Relaxed structures from a DFT study of an O vacancy near the interface of SiO2 on the polar faces of GaN

They can include metastable forms and reference structures, such as a clean host or a free molecule. Learned potentials proposed many of the starting structures, and made any amorphous part.

A periodic cell (Ga158H12N150O145Si66, charge +1, net moment 1 μB), relaxed in HSE06:
531
Lattice="11.0371 11.4701 0 -11.9201 11.4701 0 0.483 -0.349 25.1699" pbc="T T T"
N -9.182 8.865 0.447
N -3.032 7.217 0.526
N 2.291 8.86 0.456
N -3.467 18.692 0.506
N -6.893 11.128 0.615
N 4.588 11.127 0.609
N -2.106 4.195 0.714
N 3.219 5.745 0.714
N 0.11 6.486 0.729
N -6.076 8.027 0.701
N 5.405 8.031 0.684
N -2.542 15.667 0.699
N -5.676 16.364 0.739
N 2.779 17.216 0.722
N -0.326 17.963 0.723
N -0.782 9.57 0.84
N 5.798 16.364 0.767
N -1.216 21.049 0.831
N -1.171 1.202 0.918
N 1.002 3.478 0.859
N -3.767 10.366 0.857
N 7.712 10.37 0.853
N -10.036 11.944 0.854
N 1.428 11.93 0.885
N -1.614 12.672 0.914
N -4.729 13.408 0.899
N 6.749 13.409 0.916
N 0.565 14.948 0.86
N -7.816 14.202 0.967
N 3.663 14.205 0.99
Ga -7.414 9.364 1.226
Ga 4.068 9.363 1.22
Ga -3.472 5.444 1.279
Ga 1.874 7.068 1.268
Ga -1.234 7.742 1.261
Ga -4.29 8.562 1.336
Ga 7.193 8.562 1.322
Ga -10.455 10.103 1.322
Ga 1.012 10.091 1.341
Ga -3.911 16.917 1.255
Ga 1.436 18.547 1.269
Ga -1.669 19.22 1.254
Ga -2.508 2.442 1.449
Ga 2.758 4.006 1.433
Ga -0.364 4.746 1.373
Ga 4.995 6.218 1.36
Ga -5.17 11.598 1.39
Ga 6.307 11.596 1.394
Ga -8.209 12.365 1.359
Ga 3.268 12.363 1.354
Ga -2.95 13.917 1.435
Ga 2.317 15.48 1.445
Ga -0.801 16.222 1.363
Ga 4.549 17.688 1.382
Ga 0.558 1.713 1.507
Ga -2.033 10.902 1.498
Ga 9.448 10.902 1.497
Ga 0.111 13.187 1.514
Ga -6.046 14.669 1.516
Ga 5.433 14.667 1.545
N 1.893 7.054 3.246
N -1.235 7.781 3.248
N -7.393 9.326 3.225
N 4.087 9.327 3.219
N -3.862 16.976 3.245
N -1.67 19.257 3.243
N -0.339 4.728 3.331
N -3.424 5.501 3.267
N 4.984 6.267 3.3
N -4.295 8.543 3.285
N 7.188 8.546 3.275
N -10.461 10.08 3.286
N 1.014 10.074 3.295
N -5.174 11.599 3.347
N -8.249 12.367 3.337
N 3.232 12.368 3.339
N -0.776 16.204 3.319
N 4.54 17.735 3.321
N 1.454 18.526 3.251
N 0.578 1.684 3.428
N 2.761 3.985 3.367
N -2.067 10.854 3.42
N 9.414 10.855 3.421
N 6.307 11.6 3.355
N 0.135 13.158 3.43
N -2.973 13.918 3.386
N 8.508 13.913 3.401
N -6.055 14.67 3.429
N 2.322 15.457 3.377
N 5.425 14.668 3.457
Ga 3.214 5.78 3.932
Ga 0.116 6.531 3.897
Ga -2.978 7.267 3.937
Ga -6.071 8.058 3.925
Ga 5.411 8.058 3.91
Ga -9.135 8.824 3.93
Ga 2.346 8.821 3.926
Ga -0.746 9.546 3.946
Ga -0.324 18.002 3.899
Ga -3.414 18.739 3.926
Ga -1.183 21.02 3.946
Ga -1.193 1.175 4.032
Ga 0.996 3.478 3.999
Ga -2.111 4.243 3.971
Ga -5.169 5.005 3.986
Ga -3.849 10.323 3.968
Ga 7.635 10.323 3.97
Ga -6.939 11.086 3.957
Ga 4.54 11.087 3.958
Ga -10.014 11.854 3.97
Ga 1.466 11.855 3.964
Ga -1.639 12.649 4.021
Ga -4.734 13.38 4.001
Ga 6.75 13.376 4.021
Ga -7.837 14.158 3.989
Ga 3.638 14.156 4.006
Ga 0.554 14.955 3.997
Ga -2.548 15.72 3.953
Ga -5.606 16.476 3.961
Ga 2.77 17.25 3.95
N 0.998 3.461 5.936
N -2.112 4.237 5.925
N 3.23 5.77 5.876
N 0.126 6.529 5.868
N -2.976 7.276 5.9
N -6.056 8.05 5.897
N 5.427 8.053 5.882
N -9.129 8.829 5.894
N 2.35 8.829 5.886
N -0.736 9.557 5.896
N -3.846 10.322 5.923
N 7.642 10.325 5.926
N -6.933 11.089 5.921
N 4.547 11.091 5.923
N -10.028 11.855 5.931
N 1.453 11.853 5.919
N -4.745 13.387 5.936
N -7.837 14.164 5.939
N 0.558 14.936 5.927
N -2.545 15.715 5.903
N -5.613 16.473 5.907
N 5.861 16.473 5.934
N 2.788 17.234 5.896
N -0.312 17.995 5.873
N -3.409 18.747 5.888
N -1.175 21.033 5.901
N -1.636 12.634 5.966
N 9.848 12.632 5.983
N 6.743 13.386 5.962
N 3.639 14.164 5.96
Ga 2.764 4 6.524
Ga -0.334 4.743 6.508
Ga 4.989 6.271 6.544
Ga 1.907 7.039 6.488
Ga -1.212 7.792 6.526
Ga 7.193 8.544 6.549
Ga -2.068 10.821 6.534
Ga -8.262 12.366 6.538
Ga 3.21 12.362 6.548
Ga -2.981 13.925 6.524
Ga -6.056 14.69 6.538
Ga -0.772 16.205 6.521
Ga 1.466 18.508 6.5
Ga -1.645 19.264 6.528
Ga 0.59 1.671 6.577
Ga -3.427 5.51 6.587
Ga -4.293 8.547 6.563
Ga -7.367 9.311 6.568
Ga 4.112 9.309 6.555
Ga 1.012 10.079 6.556
Ga 9.417 10.82 6.558
Ga -5.164 11.601 6.556
Ga 6.318 11.594 6.561
Ga 0.15 13.146 6.552
Ga 8.509 13.913 6.56
Ga 5.421 14.686 6.555
Ga 2.309 15.467 6.551
Ga -3.865 16.977 6.569
Ga 4.54 17.743 6.57
Ga 0.571 21.547 6.569
N -0.341 4.734 8.448
N 1.932 7.042 8.418
N 1.496 18.507 8.429
N 2.745 4.019 8.461
N 5 6.262 8.504
N -1.22 7.797 8.48
N 7.207 8.541 8.509
N -4.282 8.551 8.529
N -7.348 9.311 8.547
N 4.127 9.308 8.533
N 1.011 10.082 8.532
N -2.047 10.808 8.483
N 9.436 10.808 8.518
N -5.151 11.605 8.514
N 6.329 11.595 8.519
N -8.261 12.371 8.492
N 3.203 12.362 8.508
N 0.163 13.137 8.511
N -2.996 13.921 8.45
N 8.506 13.9 8.504
N -6.066 14.696 8.487
N 5.416 14.688 8.509
N 2.283 15.474 8.495
N -0.772 16.182 8.466
N -3.882 16.965 8.527
N 4.55 17.735 8.535
N -1.643 19.271 8.48
N 0.608 1.669 8.563
N -3.443 5.503 8.552
N 0.574 21.552 8.55
Ga 0.16 6.533 8.986
Ga -1.654 12.64 8.995
Ga -7.857 14.199 9.039
Ga 3.614 14.194 9.042
Ga -0.277 17.987 8.99
Ga 1 3.511 9.103
Ga -2.097 4.223 9.114
Ga 3.232 5.78 9.149
Ga 2.331 8.792 9.119
Ga -6.921 11.127 9.112
Ga 4.555 11.118 9.097
Ga 9.832 12.61 9.085
Ga -4.749 13.415 9.113
Ga 6.732 13.398 9.126
Ga -2.542 15.686 9.11
Ga 1.896 20.255 9.132
Ga -2.967 7.281 9.186
Ga -6.015 8.019 9.199
Ga 5.47 8.012 9.165
Ga -0.738 9.543 9.184
Ga -3.805 10.336 9.152
Ga 7.67 10.312 9.164
Ga -9.981 11.843 9.185
Ga 1.451 11.854 9.189
Ga 0.538 14.925 9.174
Ga -5.644 16.452 9.218
Ga 5.829 16.452 9.232
Ga 2.778 17.234 9.176
Ga -3.394 18.735 9.162
Ga -1.175 21.01 9.227
N 0.225 6.545 10.854
N -1.688 12.649 10.872
N -7.921 14.232 10.923
N 3.56 14.212 10.935
N -0.202 17.982 10.856
N 9.861 12.607 11.026
N -2.549 15.662 11.046
N 0.942 3.521 11.11
N -2.104 4.211 11.05
N 3.247 5.782 11.075
N 2.367 8.805 11.073
N 7.71 10.333 11.104
N -3.738 10.364 11.1
N -6.936 11.147 11.096
N 4.543 11.132 11.104
N -4.789 13.423 11.063
N 6.712 13.393 11.081
N 2.796 17.217 11.105
N -3.375 18.696 11.118
N 1.936 20.265 11.08
N -2.969 7.269 11.165
N -5.994 8.042 11.223
N 5.475 8.029 11.165
N -0.699 9.489 11.222
N 0.469 14.889 11.204
N -5.689 16.424 11.24
N 5.785 16.419 11.249
N -9.961 11.878 11.28
N 1.469 11.857 11.254
N -1.135 20.957 11.262
Ga 0.57 1.697 11.412
Ga 4.133 9.311 11.419
Ga -7.347 9.338 11.456
Ga -0.372 4.875 11.581
Ga -1.135 7.61 11.649
Ga 3.274 12.482 11.613
Ga -2.992 13.882 11.645
Ga -0.808 16.306 11.585
Ga -1.56 19.057 11.648
Ga -1.945 10.909 11.653
Ga -5.113 11.628 11.681
Ga 6.364 11.59 11.678
Ga -8.141 12.525 11.73
Ga -0.015 13.039 11.684
Ga 8.512 13.896 11.65
Ga -6.186 14.592 11.697
Ga 5.304 14.579 11.68
Ga 2.753 4.027 11.751
Ga -3.449 5.45 11.76
Ga 1.905 7.002 11.759
Ga 9.463 10.836 11.806
Ga 2.283 15.452 11.784
Ga -3.879 16.906 11.754
Ga 1.46 18.459 11.772
Ga 4.934 6.277 11.933
Ga -4.209 8.62 11.874
Ga 7.275 8.552 11.898
Ga 1.075 10.02 11.889
Ga 0.653 21.486 11.906
Ga 4.476 17.733 11.965
O -1.27 17.497 13.046
O -0.844 6.052 13.052
O -0.945 11.811 13.157
O -7.053 13.529 13.188
O 4.509 13.556 13.194
H 2.698 3.932 13.279
H 1.71 6.925 13.277
H 2.324 15.34 13.318
H 1.251 18.393 13.287
O 6.238 11.181 13.437
O -5.26 11.344 13.427
O -2.945 13.482 13.412
O 8.484 13.656 13.428
O -3.694 16.722 13.545
O -3.291 5.338 13.551
O -9.985 9.755 13.65
O 9.701 11.268 13.564
O -4.087 8.964 13.661
O 1.376 9.701 13.651
O 4.806 6.444 13.764
O 4.326 17.86 13.797
Si -1.878 5.618 14.243
Si -2.078 12.407 14.228
Si -2.285 17.026 14.236
Si -4.398 10.385 14.38
Si 9.123 12.532 14.374
O -2.964 11.132 14.713
Si -6.981 13.895 14.795
Si 4.54 13.945 14.757
O 3.211 8.158 14.919
O -5.85 15.074 14.879
O 5.653 15.095 14.921
O -1.359 4.323 15.03
Si 2.237 9.446 14.957
Si -9.117 9.452 14.96
O -7.91 10.544 14.975
Si 6.483 11.453 14.952
O -1.703 15.734 14.993
O 2.62 19.461 14.997
Si 3.953 6.719 15.105
O 3.247 10.749 15.101
Si 3.476 18.101 15.149
O -0.798 1.749 15.325
O 2.832 5.545 15.295
O -1.885 6.879 15.261
O -8.414 14.438 15.302
O 2.444 16.835 15.347
O -2.314 18.291 15.252
O 7.895 12.022 15.352
O 3.132 14.257 15.448
O 5.131 12.53 15.531
O -1.321 13.14 15.451
O 0.989 3.591 15.671
O -5.352 10.271 15.696
O -6.564 12.651 15.719
O 0.586 14.889 15.745
Si -0.561 3.242 15.915
Si 2.505 4.084 15.911
O 5.804 10.31 15.885
O -4.103 5.832 16.046
Si -6.741 11.058 15.976
Si -1.003 14.648 15.954
Si 2.088 15.409 16.002
O -4.542 17.275 16.019
Si 4.39 11.063 16.158
Si -5.141 15.754 16.169
Si 6.36 15.788 16.214
O 1.402 9.407 16.317
O 1.031 21.072 16.286
Si -2.965 6.948 16.449
Si -3.399 18.374 16.435
O 4.804 6.803 16.526
O -6.696 6.747 16.561
O -3.343 8.506 16.693
O 8.16 8.474 16.665
O -4.019 14.742 16.726
O 7.467 14.748 16.733
O -1.048 9.866 16.918
O -1.48 21.331 16.871
O -6.305 15.913 17.288
O 5.19 15.889 17.328
O -1.113 3.276 17.459
O 2.64 4.169 17.492
Si -2.531 9.638 17.533
Si 8.983 9.587 17.524
O -7.214 10.79 17.495
O -1.569 14.779 17.483
Si 0.007 21.079 17.504
Si 0.413 9.555 17.562
O 2.229 15.509 17.584
O 8.038 10.88 17.733
O -3.43 10.964 17.72
O 3.924 11.051 17.653
Si 5.282 5.936 17.84
O -2.358 6.45 17.862
Si 4.832 17.381 17.885
O -2.789 17.903 17.854
Si -2.632 3.161 18.06
Si -3.098 14.648 18.064
O 0.062 19.658 18.299
O 0.453 8.161 18.393
O -10.62 10.818 18.516
O 0.889 10.783 18.53
O -4.861 6.384 18.705
O 6.62 6.418 18.666
O 8.12 13.241 18.819
Si 2.763 4.877 18.917
O 4.079 5.832 18.91
O -3.351 13.276 18.857
O 3.629 17.257 18.95
O -2.187 9.169 19.046
O 9.358 9.159 19.042
Si -7.056 11.287 19.027
Si 7.547 11.746 19.019
Si -3.941 11.786 19.037
Si 2.294 16.333 18.959
O -3.073 4.332 19.098
Si -3.318 5.94 19.068
O 5.949 11.713 19.125
O -3.552 15.817 19.1
O 1.007 17.289 19.143
Si -3.772 17.423 19.056
O 1.475 5.805 19.227
Si 4.383 11.38 19.196
O -5.527 11.765 19.195
O -7.964 12.611 19.26
O 3.607 12.749 19.514
Si 0.981 7.283 19.649
Si 0.535 18.777 19.576
O 2.909 3.645 19.927
O -7.473 10.043 20.004
O 3.999 10.076 20.081
Si -10.753 11.334 20.052
Si 0.715 11.326 20.06
O 2.376 15.177 20.066
O 1.819 19.504 20.227
O 1.629 1.398 20.286
O 2.262 8.049 20.269
O 1.163 12.867 20.291
Si -8.807 13.559 20.275
Si -2.087 10.085 20.383
Si 9.42 10.089 20.378
O 8.121 11.049 20.366
O -3.361 11.07 20.378
Si 2.601 13.631 20.435
O -3.315 18.089 20.444
O -2.856 6.595 20.459
O -0.822 11.085 20.459
O 10.666 11.106 20.475
O -0.692 18.593 20.639
O -0.235 7.094 20.717
Si -8.629 9.367 20.931
Si 2.829 9.379 20.986
O -9.83 10.444 21.026
O 1.635 10.462 21.062
Si -1.71 7.343 21.324
Si -2.15 18.825 21.295
O -1.993 8.931 21.492
O -2.429 20.411 21.492
O -7.968 13.652 21.648
O 3.351 13.724 21.856
O -6.578 11.516 22.349
O 4.908 11.583 22.328
O -8.25 8.928 22.452
O 3.215 8.956 22.505
O -1.842 6.746 22.845
Si -7.101 12.955 22.8
O -2.277 18.227 22.817
Si 4.341 12.974 22.873
O -5.757 8.969 23.422
O 5.711 8.978 23.402
O 4.931 4.51 23.489
O 1.122 7.636 23.533
O 4.502 16.009 23.487
O -0.862 16.08 23.543
O 0.688 19.121 23.523
O -1.704 2.237 23.632
O -0.426 4.593 23.554
O 2.333 5.046 23.562
O -5.896 13.728 23.566
O -2.122 13.713 23.614
O 5.546 13.743 23.636
O -3.557 15.889 23.637
O 1.894 16.518 23.569
O 1.112 1.184 23.746
O -3.122 4.417 23.653
O -4.517 6.575 23.675
O 6.966 6.582 23.651
O 4.265 6.932 23.811
O -3.167 8.644 23.845
O 8.305 8.648 23.835
Si 2.271 8.697 23.82
Ga -5.882 10.709 23.789
O -1.578 10.662 23.844
Ga 5.589 10.721 23.766
O 9.896 10.662 23.842
O -4.138 11.229 23.825
O 7.334 11.231 23.816
O 0.689 12.654 23.758
O 3.813 18.414 23.827
Si 1.857 20.172 23.783
Ga 0.766 5.886 23.939
O -9.816 10.205 23.877
O 1.6 10.185 23.911
O -8.234 12.523 23.947
Ga 0.33 17.372 23.934
Si -3.401 18.534 23.938
Si -2.965 7.059 23.961
O 3.273 12.424 24.027
Si -2.126 15.25 24.045
Ga -5.319 15.484 23.956
Ga 6.155 15.503 23.99
Ga -0.63 0.9 24.114
Si -1.694 3.773 24.061
Si 3.78 5.398 24.087
Si -5.753 7.572 24.103
Si 5.73 7.578 24.084
Ga -1.064 12.37 24.111
Si 3.338 16.874 24.095
Si -3.041 10.175 24.261
Si 8.433 10.179 24.256
Si 1.853 11.725 24.303
Si -9.609 11.754 24.265
H 1.491 3.071 25.007
H -0.346 9.346 24.996
H -4.272 13.02 25.045
H 1.06 14.539 25.009
H -0.787 20.823 24.987
H 7.202 13.031 25.062
H -7.257 13.864 25.122
H 4.255 13.883 25.148
